Relaxed surfaces of RbNi12CuZn9Sb2 (P4mm)

Miller indices refer to the conventional cell with roughly a = 3.8 Å, c = 24.6 Å. A slab's termination, or an adsorbate's site, needn't be the most stable one. Unless it was free, the lattice is the bulk crystal's, which may come from another functional.

A (001) slab (2 Cu, 24 Ni, 2 Rb, 4 Sb and 18 Zn atoms), relaxed in r2SCAN with the first 36 atoms held:
50
Lattice="5.3495 0 0 0 5.3495 0 0 0 40.483" pbc="T T F"
Zn 0 0 13.766
Cu 2.675 0 13.8
Cu 0 2.675 13.8
Zn 2.675 2.675 13.766
Ni 1.337 1.337 15.365
Ni 4.012 1.337 15.365
Ni 1.337 4.012 15.365
Ni 4.012 4.012 15.365
Zn 0 0 16.962
Zn 2.675 0 16.965
Zn 0 2.675 16.965
Zn 2.675 2.675 16.962
Ni 1.337 1.337 18.576
Ni 4.012 1.337 18.576
Ni 1.337 4.012 18.576
Ni 4.012 4.012 18.576
Zn 0 0 20.185
Zn 2.675 0 20.192
Zn 0 2.675 20.192
Zn 2.675 2.675 20.185
Ni 1.337 1.337 21.802
Ni 4.012 1.337 21.802
Ni 1.337 4.012 21.802
Ni 4.012 4.012 21.802
Zn 0 0 23.415
Zn 2.675 0 23.419
Zn 0 2.675 23.419
Zn 2.675 2.675 23.415
Ni 1.337 1.337 25.037
Ni 4.012 1.337 25.037
Ni 1.337 4.012 25.037
Ni 4.012 4.012 25.037
Zn 2.675 0 26.617
Zn 0 2.675 26.617
Zn 0 0 26.654
Zn 2.675 2.675 26.654
Rb 0 0 8.229
Sb 2.675 0 10.553
Sb 0 2.675 10.553
Ni 1.337 1.337 12.183
Ni 4.012 1.337 12.183
Ni 1.337 4.012 12.183
Ni 4.012 4.012 12.183
Ni 1.337 1.337 28.268
Ni 4.012 1.337 28.268
Ni 1.337 4.012 28.268
Ni 4.012 4.012 28.268
Sb 2.675 0 29.922
Sb 0 2.675 29.922
Rb 2.675 2.675 32.251

A (101) slab (3 Cu, 36 Ni, 3 Rb, 6 Sb and 27 Zn atoms), relaxed in r2SCAN with the first 31 atoms held:
75
Lattice="3.7827 0 0 0 24.8723 0 0 0 27.9442" pbc="T T F"
Ni 0 16.601 11.774
Zn 0 5.174 11.929
Zn 1.891 18.163 12.014
Ni 1.891 6.754 12.172
Ni 0 19.794 12.265
Zn 0 8.332 12.415
Sb 1.891 21.428 12.517
Ni 1.891 9.928 12.661
Zn 0 11.518 12.905
Ni 1.891 13.116 13.151
Sb 1.891 1.711 13.31
Zn 0 14.71 13.397
Ni 0 3.322 13.558
Ni 1.891 16.313 13.643
Cu 1.891 4.92 13.804
Zn 0 17.912 13.889
Ni 0 6.467 14.042
Ni 1.891 19.506 14.135
Zn 1.891 8.048 14.285
Ni 0 9.64 14.53
Zn 1.891 11.237 14.776
Rb 0 23.722 14.783
Ni 0 12.829 15.021
Zn 1.891 14.427 15.267
Ni 1.891 3.035 15.427
Ni 0 16.026 15.513
Zn 0 4.598 15.668
Zn 1.891 17.588 15.753
Ni 1.891 6.179 15.911
Ni 0 19.219 16.004
Zn 0 7.757 16.154
Ni 1.891 4.436 8.135
Zn 0 5.903 8.156
Ni 1.891 7.388 8.563
Zn 0 8.968 8.582
Ni 1.891 10.5 9.041
Zn 0 12.119 9.093
Sb 1.891 2.359 9.459
Ni 1.891 13.678 9.541
Zn 0 15.293 9.591
Ni 0 3.967 9.779
Ni 1.891 16.851 10.009
Zn 0 18.451 10.048
Cu 1.891 5.556 10.148
Ni 0 7.11 10.303
Ni 1.891 19.916 10.544
Zn 1.891 8.652 10.587
Rb 0 24.289 10.696
Ni 0 10.229 10.77
Zn 1.891 11.813 11.066
Ni 0 13.412 11.268
Zn 1.891 14.999 11.558
Ni 1.891 3.595 11.673
Sb 1.891 20.795 16.318
Ni 1.891 9.336 16.435
Zn 0 10.94 16.62
Ni 1.891 12.541 16.916
Zn 0 14.127 17.086
Ni 0 2.809 17.203
Sb 1.891 1.27 17.321
Ni 1.891 15.709 17.406
Cu 1.891 4.377 17.516
Zn 0 17.301 17.557
Ni 0 5.935 17.672
Ni 1.891 18.873 17.95
Zn 1.891 7.433 18.122
Ni 0 9.076 18.151
Zn 1.891 10.648 18.59
Ni 0 12.28 18.624
Rb 0 22.505 19.013
Zn 1.891 13.814 19.103
Ni 0 15.403 19.102
Ni 0 18.348 19.63
Zn 1.891 16.804 19.67
Sb 1.891 19.624 20.458

A (113) slab (5 Cu, 60 Ni, 5 Rb, 10 Sb and 45 Zn atoms), relaxed in r2SCAN with the first 43 atoms held:
125
Lattice="5.3495 0 0 2.6747 25.8595 0 0 0 28.3816" pbc="T T F"
Ni 1.337 11.094 12.032
Ni 4.012 11.094 12.032
Zn 2.675 16.087 12.255
Zn 5.349 16.122 12.266
Sb 5.349 25.015 12.355
Ni 1.337 4.145 12.577
Ni 4.012 4.145 12.577
Zn 2.675 9.142 12.801
Zn 5.349 9.148 12.803
Ni 4.012 14.169 13.035
Ni 6.687 14.169 13.035
Sb 2.675 19.227 13.28
Cu 2.675 2.242 13.363
Zn 5.349 2.209 13.352
Ni 1.337 7.198 13.574
Ni 4.012 7.198 13.574
Zn 2.675 12.212 13.803
Zn 5.349 12.216 13.805
Ni 4.012 17.24 14.038
Ni 6.687 17.24 14.038
Ni 1.337 0.291 14.133
Ni 4.012 0.291 14.133
Rb 5.349 21.71 14.09
Zn 5.349 5.248 14.344
Zn 2.675 5.251 14.345
Ni 1.337 10.264 14.574
Ni 4.012 10.264 14.574
Zn 2.675 15.292 14.809
Zn 5.349 15.257 14.797
Sb 2.675 24.185 14.898
Ni 1.337 3.315 15.12
Ni 4.012 3.315 15.12
Zn 2.675 8.318 15.346
Zn 5.349 8.312 15.344
Ni 4.012 13.339 15.578
Ni 6.687 13.339 15.578
Sb 5.349 18.397 15.822
Zn 2.675 1.379 15.895
Cu 5.349 1.412 15.906
Ni 1.337 6.368 16.116
Ni 4.012 6.368 16.116
Zn 2.675 11.386 16.348
Zn 5.349 11.382 16.346
Rb 5.349 23.678 8.135
Ni 3.98 15.693 8.18
Ni 6.719 15.693 8.18
Sb 2.675 20.709 8.201
Cu 2.675 4.02 8.329
Zn 5.349 3.892 8.353
Zn 2.675 13.706 8.605
Zn 5.349 13.742 8.59
Ni 1.336 8.741 8.698
Ni 4.013 8.741 8.698
Ni 1.424 2.102 9.124
Ni 3.926 2.102 9.124
Zn 2.675 6.768 9.109
Zn 5.349 6.769 9.127
Ni 3.987 18.91 9.131
Ni 6.712 18.91 9.131
Sb 5.349 0.145 9.605
Ni 1.319 11.951 9.58
Ni 4.03 11.951 9.58
Zn 5.349 16.944 9.686
Zn 2.675 16.987 9.746
Ni 1.339 4.96 10.075
Ni 4.011 4.96 10.075
Zn 2.675 10.038 10.218
Zn 5.349 10.02 10.227
Ni 4.01 14.974 10.467
Ni 6.689 14.974 10.467
Sb 5.349 20.194 10.684
Zn 2.675 3.032 10.909
Cu 5.349 3.053 10.874
Ni 1.342 8.008 10.99
Ni 4.008 8.008 10.99
Zn 2.675 13.061 11.277
Zn 5.349 13.068 11.283
Rb 2.675 22.726 11.366
Ni 4.052 18.098 11.524
Ni 6.647 18.098 11.524
Ni 1.322 1.072 11.568
Ni 4.028 1.072 11.568
Zn 2.675 6.098 11.807
Zn 5.349 6.092 11.799
Ni 4.01 16.422 16.615
Ni 6.689 16.422 16.615
Ni 4.066 25.252 16.635
Ni 6.633 25.252 16.635
Rb 2.675 20.745 16.838
Zn 2.675 4.444 16.889
Zn 5.349 4.456 16.89
Ni 1.341 9.485 17.165
Ni 4.009 9.485 17.165
Zn 2.675 14.372 17.304
Zn 5.349 14.412 17.297
Ni 1.326 2.589 17.696
Ni 4.024 2.589 17.696
Sb 5.349 23.262 17.66
Zn 2.675 7.477 17.828
Zn 5.349 7.475 17.826
Ni 1.339 12.428 18.144
Ni 4.011 12.428 18.144
Cu 2.675 0.643 18.308
Zn 5.349 0.572 18.271
Sb 2.675 17.4 18.567
Ni 1.344 5.534 18.68
Ni 4.006 5.534 18.68
Ni 4.035 15.381 19.046
Ni 6.664 15.381 19.046
Zn 2.675 10.555 19.074
Zn 5.349 10.557 19.062
Ni 4.022 24.676 19.162
Ni 6.677 24.676 19.162
Ni 1.33 8.552 19.54
Ni 4.019 8.552 19.54
Zn 2.675 3.664 19.604
Zn 5.349 3.698 19.609
Ni 1.307 1.682 19.946
Ni 4.043 1.682 19.946
Zn 2.675 13.55 19.856
Zn 5.349 13.502 19.861
Rb 5.349 19.813 20.028
Sb 2.675 22.857 20.007
Zn 2.675 6.702 20.376
Zn 5.349 6.692 20.377

A (102) slab (3 Cu, 36 Ni, 3 Rb, 6 Sb and 27 Zn atoms), relaxed in r2SCAN with the first 33 atoms held:
75
Lattice="3.7827 0 0 0 25.7208 0 0 0 29.1837" pbc="T T F"
Zn 0 17.877 12.206
Ni 1.891 5.975 12.501
Ni 0 12.684 12.587
Ni 1.891 19.419 12.681
Sb 1.891 0.82 12.894
Zn 0 7.501 12.971
Zn 1.891 14.229 13.062
Ni 0 2.378 13.373
Ni 1.891 9.044 13.446
Ni 0 15.775 13.538
Cu 1.891 3.923 13.848
Zn 0 10.582 13.919
Rb 0 23.496 13.935
Zn 1.891 17.286 14.003
Ni 0 5.419 14.309
Ni 1.891 12.127 14.394
Ni 0 18.863 14.488
Zn 1.891 6.948 14.779
Zn 0 13.669 14.869
Sb 1.891 20.443 14.975
Ni 1.891 1.822 15.181
Ni 0 8.488 15.253
Ni 1.891 15.219 15.346
Zn 0 3.334 15.646
Zn 1.891 10.032 15.728
Zn 0 16.765 15.822
Ni 1.891 4.863 16.116
Ni 0 11.571 16.202
Ni 1.891 18.307 16.296
Sb 1.891 25.428 16.509
Zn 0 6.389 16.586
Zn 1.891 13.116 16.678
Ni 0 1.266 16.988
Ni 1.891 4.27 8.169
Zn 0 5.721 8.404
Ni 1.891 7.131 9.022
Sb 1.891 2.019 9.172
Zn 0 8.684 9.265
Ni 0 3.566 9.724
Ni 1.891 10.132 9.943
Rb 0 24.638 10.037
Zn 0 11.723 10.232
Cu 1.891 5.086 10.321
Ni 0 6.6 10.705
Ni 1.891 13.188 10.893
Zn 1.891 8.082 11.209
Zn 0 14.793 11.187
Sb 1.891 21.461 11.202
Ni 1.891 2.921 11.543
Ni 0 9.612 11.617
Ni 1.891 16.272 11.835
Zn 0 4.446 12.022
Zn 1.891 11.135 12.14
Ni 0 20.736 12.688
Ni 1.891 7.9 17.088
Ni 0 14.634 17.174
Cu 1.891 2.833 17.435
Zn 0 9.456 17.505
Zn 1.891 16.119 17.572
Ni 0 4.353 17.822
Rb 0 22.311 17.799
Ni 1.891 10.985 18.031
Ni 0 17.679 18.139
Zn 0 12.519 18.436
Zn 1.891 5.774 18.488
Sb 1.891 19.233 18.675
Ni 0 7.385 18.757
Ni 1.891 14.064 18.966
Zn 1.891 8.857 19.417
Zn 0 15.589 19.52
Ni 0 10.455 19.69
Ni 1.891 16.999 19.761
Zn 1.891 11.878 20.375
Ni 0 13.42 20.625
Zn 1.891 14.873 21.206

A (100) slab (3 Cu, 36 Ni, 3 Rb, 6 Sb and 27 Zn atoms), relaxed in r2SCAN with the first 25 atoms held:
75
Lattice="3.7827 0 0 0 24.583 0 0 0 25.3567" pbc="T T F"
Rb 0 0.001 11.733
Ni 1.891 4.234 11.733
Zn 0 5.816 11.733
Ni 1.891 7.416 11.733
Zn 0 9.013 11.733
Ni 1.891 10.627 11.733
Zn 0 12.235 11.733
Ni 1.891 13.853 11.733
Zn 0 15.465 11.733
Ni 1.891 17.087 11.733
Zn 0 18.705 11.733
Ni 1.891 20.318 11.733
Sb 1.891 2.604 13.624
Ni 0 4.234 13.624
Cu 1.891 5.851 13.624
Ni 0 7.416 13.624
Zn 1.891 9.016 13.624
Ni 0 10.627 13.624
Zn 1.891 12.242 13.624
Ni 0 13.853 13.624
Zn 1.891 15.47 13.624
Ni 0 17.087 13.624
Zn 1.891 18.668 13.624
Ni 0 20.318 13.624
Sb 1.891 21.972 13.624
Rb 0 0.021 7.798
Zn 0 18.549 7.806
Zn 0 5.937 7.897
Zn 0 9.047 7.852
Zn 0 12.242 7.869
Zn 0 15.434 7.861
Ni 1.891 4.469 8.104
Ni 1.891 7.475 8.07
Ni 1.891 10.636 8.067
Ni 1.891 13.845 8.07
Ni 1.891 17.031 8.057
Ni 1.891 20.012 8.083
Sb 1.891 2.625 9.744
Sb 1.891 21.908 9.686
Ni 0 4.27 9.793
Ni 0 7.469 9.831
Ni 0 10.633 9.818
Ni 0 13.852 9.825
Ni 0 17.038 9.828
Ni 0 20.255 9.768
Cu 1.891 5.91 9.912
Zn 1.891 9.043 9.874
Zn 1.891 12.242 9.869
Zn 1.891 15.448 9.872
Zn 1.891 18.599 9.906
Zn 0 5.85 15.446
Zn 0 18.67 15.443
Ni 1.891 4.241 15.51
Ni 1.891 7.455 15.529
Zn 0 9.029 15.475
Ni 1.891 10.619 15.549
Zn 0 12.231 15.491
Ni 1.891 13.854 15.543
Zn 0 15.452 15.471
Ni 1.891 17.065 15.541
Ni 1.891 20.316 15.547
Rb 0 24.364 16.325
Ni 0 4.364 17.275
Ni 0 7.463 17.266
Ni 0 10.613 17.28
Ni 0 13.857 17.268
Ni 0 17.036 17.258
Ni 0 20.061 17.296
Cu 1.891 5.913 17.362
Zn 1.891 9.006 17.518
Zn 1.891 12.235 17.482
Zn 1.891 15.456 17.502
Zn 1.891 18.533 17.574
Sb 1.891 2.877 17.651
Sb 1.891 21.437 17.911

A (114) slab (5 Cu, 60 Ni, 5 Rb, 10 Sb and 45 Zn atoms), relaxed in r2SCAN with the first 53 atoms held:
125
Lattice="5.3495 0 0 0 26.8103 0 0 0 29.7668" pbc="T T F"
Sb 2.675 22.794 12.484
Zn 0 2.93 12.59
Zn 2.675 2.927 12.589
Zn 0 9.911 12.711
Zn 2.675 9.915 12.713
Sb 0 16.944 12.855
Ni 1.337 0.929 13.178
Ni 4.012 0.929 13.178
Ni 1.337 7.899 13.294
Ni 4.012 7.899 13.294
Ni 1.337 14.894 13.421
Ni 4.012 14.894 13.421
Zn 0 25.739 13.766
Cu 2.675 25.771 13.78
Zn 0 5.888 13.878
Zn 2.675 5.882 13.875
Rb 2.675 19.339 13.897
Zn 2.675 12.848 13.989
Zn 0 12.881 14.004
Ni 1.337 23.755 14.361
Ni 4.012 23.755 14.361
Ni 1.337 3.874 14.459
Ni 4.012 3.874 14.459
Ni 1.337 10.864 14.585
Ni 4.012 10.864 14.585
Sb 0 21.727 14.937
Zn 0 1.859 15.041
Zn 2.675 1.862 15.043
Zn 0 8.848 15.165
Zn 2.675 8.843 15.164
Sb 2.675 15.877 15.308
Ni 1.337 26.672 15.63
Ni 4.012 26.672 15.63
Ni 1.337 6.831 15.746
Ni 4.012 6.831 15.746
Ni 1.337 13.827 15.874
Ni 4.012 13.827 15.874
Cu 0 24.703 16.232
Zn 2.675 24.672 16.218
Zn 0 4.815 16.327
Zn 2.675 4.821 16.33
Rb 0 18.272 16.35
Zn 0 11.78 16.442
Zn 2.675 11.814 16.456
Ni 1.337 22.688 16.813
Ni 4.012 22.688 16.813
Ni 1.337 2.806 16.912
Ni 4.012 2.806 16.912
Ni 1.337 9.797 17.037
Ni 4.012 9.797 17.037
Sb 2.675 20.659 17.389
Zn 0 0.795 17.495
Zn 2.675 0.792 17.494
Sb 0 18.773 8.003
Rb 2.675 21.797 8.215
Ni 1.298 16.867 8.737
Ni 4.052 16.867 8.737
Zn 0 1.091 8.92
Cu 2.675 1.222 8.913
Zn 0 14.837 9.031
Zn 2.675 14.81 9
Ni 1.424 26.054 9.542
Ni 3.925 26.054 9.542
Ni 1.346 12.947 9.816
Ni 4.003 12.947 9.816
Sb 0 24.06 9.841
Zn 0 10.904 10.13
Zn 2.675 10.905 10.123
Zn 0 3.997 10.182
Zn 2.675 3.991 10.171
Sb 2.675 18.108 10.33
Ni 1.33 2.028 10.723
Ni 4.019 2.028 10.723
Ni 1.338 8.991 10.94
Ni 4.011 8.991 10.94
Ni 1.359 15.941 10.978
Ni 3.99 15.941 10.978
Zn 0 6.953 11.289
Zn 2.675 6.953 11.295
Rb 0 20.593 11.286
Cu 0 0.036 11.367
Zn 2.675 0.021 11.398
Zn 0 13.921 11.568
Zn 2.675 13.941 11.597
Ni 1.329 24.797 11.878
Ni 4.02 24.797 11.878
Ni 1.34 4.973 11.978
Ni 4.009 4.973 11.978
Ni 1.334 11.89 12.107
Ni 4.016 11.89 12.107
Zn 0 7.754 17.573
Zn 2.675 7.751 17.577
Sb 0 14.631 17.905
Ni 1.331 25.642 18.093
Ni 4.019 25.642 18.093
Ni 1.336 5.791 18.226
Ni 4.013 5.791 18.226
Ni 1.366 12.593 18.267
Ni 3.983 12.593 18.267
Zn 0 23.62 18.611
Cu 2.675 23.674 18.598
Zn 2.675 3.734 18.749
Zn 0 3.731 18.752
Zn 0 10.706 19.041
Zn 2.675 10.666 19.052
Ni 1.365 21.731 19.19
Ni 3.984 21.731 19.19
Ni 1.339 1.742 19.384
Ni 4.011 1.742 19.384
Ni 1.328 8.663 19.364
Ni 4.022 8.663 19.364
Rb 2.675 16.962 19.534
Sb 0 19.856 19.831
Zn 0 26.497 20.028
Zn 2.675 26.492 20.038
Zn 0 6.788 20.196
Zn 2.675 6.793 20.192
Ni 1.336 24.517 20.353
Ni 4.013 24.517 20.353
Ni 1.338 4.766 20.508
Ni 4.012 4.766 20.508
Zn 0 2.899 21.325
Zn 2.675 2.896 21.324
Ni 1.331 0.911 21.622
Ni 4.018 0.911 21.622

A (114) slab (5 Cu, 60 Ni, 5 Rb, 10 Sb and 45 Zn atoms), relaxed in r2SCAN with the first 45 atoms held:
125
Lattice="5.3495 0 0 0 26.8103 0 0 0 28.0205" pbc="T T F"
Ni 1.337 24.822 11.908
Ni 4.012 24.822 11.908
Ni 1.337 4.941 12.007
Ni 4.012 4.941 12.007
Ni 1.337 11.932 12.132
Ni 4.012 11.932 12.132
Sb 2.675 22.794 12.484
Zn 0 2.93 12.59
Zn 2.675 2.927 12.589
Zn 0 9.911 12.711
Zn 2.675 9.915 12.713
Sb 0 16.944 12.855
Ni 1.337 0.929 13.178
Ni 4.012 0.929 13.178
Ni 1.337 7.899 13.294
Ni 4.012 7.899 13.294
Ni 1.337 14.894 13.421
Ni 4.012 14.894 13.421
Zn 0 25.739 13.766
Cu 2.675 25.771 13.78
Zn 0 5.888 13.878
Zn 2.675 5.882 13.875
Rb 2.675 19.339 13.897
Zn 2.675 12.848 13.989
Zn 0 12.881 14.004
Ni 1.337 23.755 14.361
Ni 4.012 23.755 14.361
Ni 1.337 3.874 14.459
Ni 4.012 3.874 14.459
Ni 1.337 10.864 14.585
Ni 4.012 10.864 14.585
Sb 0 21.727 14.937
Zn 0 1.859 15.041
Zn 2.675 1.862 15.043
Zn 0 8.848 15.165
Zn 2.675 8.843 15.164
Sb 2.675 15.877 15.308
Ni 1.337 26.672 15.63
Ni 4.012 26.672 15.63
Ni 1.337 6.831 15.746
Ni 4.012 6.831 15.746
Ni 1.337 13.827 15.874
Ni 4.012 13.827 15.874
Cu 0 24.703 16.232
Zn 2.675 24.672 16.218
Sb 0 18.843 7.93
Rb 2.675 21.77 8.159
Ni 1.297 2.942 8.469
Ni 4.052 2.942 8.469
Ni 1.343 9.932 8.588
Ni 4.007 9.932 8.588
Ni 1.295 16.971 8.731
Ni 4.055 16.971 8.731
Zn 0 0.912 8.827
Zn 0 7.937 8.848
Cu 2.675 1.031 8.886
Zn 2.675 7.928 8.856
Zn 2.675 14.914 8.949
Zn 0 14.942 8.982
Ni 1.334 6.053 9.634
Ni 4.015 6.053 9.634
Ni 1.421 25.9 9.583
Ni 3.928 25.9 9.583
Ni 1.341 13.069 9.76
Ni 4.008 13.069 9.76
Sb 0 23.922 9.938
Zn 0 4.082 10.109
Zn 2.675 4.074 10.079
Zn 0 11.081 10.211
Zn 2.675 11.085 10.214
Sb 2.675 18.112 10.381
Ni 1.329 2.021 10.708
Ni 4.021 2.021 10.708
Ni 1.337 8.993 10.808
Ni 4.012 8.993 10.808
Ni 1.35 15.946 10.955
Ni 3.999 15.946 10.955
Rb 0 20.526 11.298
Cu 0 0.042 11.352
Zn 2.675 0.043 11.377
Zn 0 6.991 11.435
Zn 2.675 6.994 11.434
Zn 0 13.938 11.558
Zn 2.675 13.963 11.583
Zn 0 4.819 16.337
Zn 2.675 4.827 16.335
Zn 0 11.719 16.416
Zn 2.675 11.764 16.404
Rb 0 18.048 16.543
Ni 1.348 22.702 16.821
Ni 4.001 22.702 16.821
Ni 1.344 2.869 16.965
Ni 4.006 2.869 16.965
Ni 1.345 9.772 17.097
Ni 4.005 9.772 17.097
Zn 0 0.83 17.423
Zn 2.675 0.814 17.425
Sb 2.675 20.559 17.379
Zn 0 7.711 17.569
Zn 2.675 7.704 17.574
Sb 0 14.527 17.947
Ni 1.319 25.656 18.071
Ni 4.031 25.656 18.071
Ni 1.337 5.68 18.233
Ni 4.013 5.68 18.233
Ni 1.37 12.484 18.25
Ni 3.98 12.484 18.25
Zn 0 23.711 18.739
Cu 2.675 23.733 18.687
Zn 0 3.726 18.975
Zn 2.675 3.731 18.979
Zn 0 10.628 19.085
Zn 2.675 10.589 19.107
Ni 1.317 21.691 19.051
Ni 4.032 21.691 19.051
Ni 1.34 1.685 19.246
Ni 4.009 1.685 19.246
Ni 1.327 8.578 19.388
Ni 4.022 8.578 19.388
Rb 2.675 16.871 19.641
Sb 0 19.834 19.851
Zn 2.675 26.543 19.886
Zn 0 26.576 19.905
Zn 0 6.65 20.043
Zn 2.675 6.66 20.038

A (113) slab (5 Cu, 60 Ni, 5 Rb, 10 Sb and 45 Zn atoms), relaxed in r2SCAN with the first 43 atoms held:
125
Lattice="5.3495 0 0 2.6747 25.8595 0 0 0 28.3894" pbc="T T F"
Zn 2.675 6.911 12.036
Zn 5.349 6.908 12.035
Ni 1.337 11.924 12.266
Ni 4.012 11.924 12.266
Zn 5.349 16.917 12.489
Zn 2.675 16.951 12.5
Sb 2.675 25.845 12.59
Ni 1.337 4.975 12.811
Ni 4.012 4.975 12.811
Zn 2.675 9.978 13.038
Zn 5.349 9.972 13.035
Ni 4.012 14.999 13.27
Ni 6.687 14.999 13.27
Sb 5.349 20.057 13.514
Zn 2.675 3.039 13.586
Cu 5.349 3.072 13.597
Ni 1.337 8.028 13.808
Ni 4.012 8.028 13.808
Zn 2.675 13.046 14.039
Zn 5.349 13.042 14.038
Ni 4.012 18.07 14.272
Ni 6.687 18.07 14.272
Rb 2.675 22.54 14.324
Ni 1.337 1.121 14.367
Ni 4.012 1.121 14.367
Zn 2.675 6.078 14.578
Zn 5.349 6.081 14.579
Ni 1.337 11.094 14.809
Ni 4.012 11.094 14.809
Zn 2.675 16.087 15.031
Zn 5.349 16.122 15.043
Sb 5.349 25.015 15.132
Ni 1.337 4.145 15.354
Ni 4.012 4.145 15.354
Zn 2.675 9.142 15.578
Zn 5.349 9.148 15.58
Ni 4.012 14.169 15.812
Ni 6.687 14.169 15.812
Cu 2.675 2.242 16.14
Zn 5.349 2.209 16.129
Sb 2.675 19.227 16.057
Ni 1.337 7.198 16.35
Ni 4.012 7.198 16.35
Zn 2.675 11.559 8.007
Zn 5.349 11.561 8.014
Ni 4.053 16.524 8.42
Ni 6.646 16.524 8.42
Rb 2.675 24.541 8.387
Sb 5.349 21.529 8.457
Zn 2.675 4.762 8.574
Cu 5.349 4.886 8.552
Ni 1.339 9.706 8.846
Ni 4.01 9.706 8.846
Zn 5.349 14.526 8.814
Zn 2.675 14.574 8.819
Ni 1.253 2.966 9.347
Ni 4.096 2.966 9.347
Zn 2.675 7.695 9.306
Zn 5.349 7.689 9.291
Ni 4.036 19.715 9.359
Ni 6.663 19.715 9.359
Ni 1.347 12.708 9.722
Ni 4.003 12.708 9.722
Sb 2.675 1.007 9.839
Zn 2.675 17.758 9.934
Zn 5.349 17.807 10
Ni 1.341 5.867 10.273
Ni 4.008 5.867 10.273
Zn 2.675 10.776 10.566
Zn 5.349 10.791 10.56
Ni 4.017 15.784 10.701
Ni 6.682 15.784 10.701
Sb 2.675 21.027 10.895
Cu 2.675 3.928 11.09
Zn 5.349 3.916 11.119
Ni 1.33 8.788 11.211
Ni 4.02 8.788 11.211
Zn 2.675 13.869 11.483
Zn 5.349 13.863 11.484
Rb 5.349 23.566 11.6
Ni 1.341 1.931 11.792
Ni 4.008 1.931 11.792
Ni 3.97 18.935 11.76
Ni 6.729 18.935 11.76
Zn 2.675 12.184 16.596
Zn 5.349 12.19 16.592
Ni 4.026 17.281 16.84
Ni 6.673 17.281 16.84
Ni 1.283 0.221 16.869
Ni 4.066 0.221 16.869
Zn 2.675 5.261 17.091
Zn 5.349 5.252 17.091
Rb 5.349 21.603 17.071
Ni 1.332 10.246 17.393
Ni 4.018 10.246 17.393
Zn 5.349 15.248 17.521
Zn 2.675 15.293 17.512
Ni 1.348 3.41 17.931
Ni 4.002 3.41 17.931
Sb 2.675 24.105 17.925
Zn 2.675 8.206 18.186
Zn 5.349 8.198 18.181
Ni 4.01 13.336 18.349
Ni 6.689 13.336 18.349
Zn 2.675 1.401 18.497
Cu 5.349 1.468 18.535
Ni 1.335 6.265 18.839
Ni 4.015 6.265 18.839
Sb 5.349 18.283 18.793
Zn 2.675 11.47 19.24
Zn 5.349 11.484 19.251
Ni 3.987 16.265 19.265
Ni 6.712 16.265 19.265
Ni 4.005 25.525 19.425
Ni 6.694 25.525 19.425
Ni 1.329 9.51 19.686
Ni 4.02 9.51 19.686
Zn 2.675 4.491 19.838
Zn 5.349 4.46 19.834
Zn 2.675 14.389 20.08
Zn 5.349 14.438 20.074
Ni 1.366 2.475 20.188
Ni 3.984 2.475 20.188
Rb 2.675 20.686 20.278
Sb 5.349 23.704 20.266

A (112) slab (4 Cu, 48 Ni, 4 Rb, 8 Sb and 36 Zn atoms), relaxed in r2SCAN with the first 36 atoms held:
100
Lattice="5.3495 0 0 0 25.1583 0 0 0 26.2131" pbc="T T F"
Ni 1.337 5.256 11.389
Ni 4.012 5.256 11.389
Ni 1.337 18.432 11.519
Ni 4.012 18.432 11.519
Sb 2.675 0.27 11.673
Zn 0 13.41 11.795
Zn 2.675 13.405 11.794
Ni 1.337 8.393 12.072
Ni 4.012 8.393 12.072
Zn 0 3.408 12.356
Cu 2.675 3.442 12.363
Zn 0 16.535 12.475
Zn 2.675 16.571 12.483
Ni 1.337 11.545 12.758
Ni 4.012 11.545 12.758
Zn 0 6.531 13.035
Zn 2.675 6.535 13.036
Sb 0 19.763 13.177
Ni 1.337 1.578 13.326
Ni 4.012 1.578 13.326
Ni 1.337 14.706 13.445
Ni 4.012 14.706 13.445
Zn 0 9.681 13.721
Zn 2.675 9.687 13.722
Rb 2.675 22.315 13.733
Ni 1.337 4.687 14.002
Ni 4.012 4.687 14.002
Ni 1.337 17.863 14.132
Ni 4.012 17.863 14.132
Sb 0 24.859 14.286
Zn 0 12.837 14.407
Zn 2.675 12.841 14.408
Ni 1.337 7.825 14.685
Ni 4.012 7.825 14.685
Zn 2.675 2.84 14.969
Cu 0 2.873 14.977
Rb 2.675 23.636 7.663
Sb 0 20.739 8.019
Ni 1.454 2.965 8.22
Ni 3.896 2.965 8.22
Ni 1.31 15.725 8.444
Ni 4.039 15.725 8.444
Zn 2.675 10.799 8.547
Zn 0 10.8 8.552
Sb 0 1.048 8.723
Ni 1.343 5.666 8.89
Ni 4.007 5.666 8.89
Zn 0 13.797 9.06
Zn 2.675 13.831 9.057
Ni 1.312 19.009 9.073
Ni 4.037 19.009 9.073
Ni 1.337 9.02 9.527
Ni 4.013 9.02 9.527
Cu 0 3.961 9.844
Zn 2.675 17.116 9.831
Zn 2.675 3.952 9.921
Zn 0 17.153 9.863
Ni 1.346 12.087 10.151
Ni 4.004 12.087 10.151
Zn 0 7.128 10.309
Zn 2.675 7.127 10.306
Sb 2.675 20.433 10.51
Ni 1.309 2.063 10.678
Ni 4.04 2.063 10.678
Ni 1.336 15.236 10.803
Ni 4.013 15.236 10.803
Rb 0 23.094 10.918
Zn 2.675 10.246 11.153
Zn 0 10.257 11.152
Zn 2.675 15.938 15.041
Zn 0 15.977 15.034
Ni 1.343 10.981 15.408
Ni 4.006 10.981 15.408
Zn 0 5.958 15.604
Zn 2.675 5.957 15.609
Ni 1.317 1.009 15.912
Ni 4.032 1.009 15.912
Sb 2.675 19.114 15.925
Ni 1.332 14.128 16.064
Ni 4.017 14.128 16.064
Zn 0 9.022 16.397
Zn 2.675 8.999 16.403
Ni 1.331 4.151 16.627
Ni 4.018 4.151 16.627
Ni 1.318 17.161 16.649
Ni 4.032 17.161 16.649
Zn 0 12.366 17.132
Zn 2.675 12.378 17.136
Rb 0 21.995 17.206
Ni 1.326 7.144 17.251
Ni 4.023 7.144 17.251
Sb 2.675 24.835 17.447
Zn 0 2.314 17.508
Cu 2.675 2.328 17.535
Zn 0 15.384 17.667
Zn 2.675 15.423 17.655
Ni 1.346 10.459 17.765
Ni 4.004 10.459 17.765
Zn 2.675 5.359 18.236
Zn 0 5.372 18.255
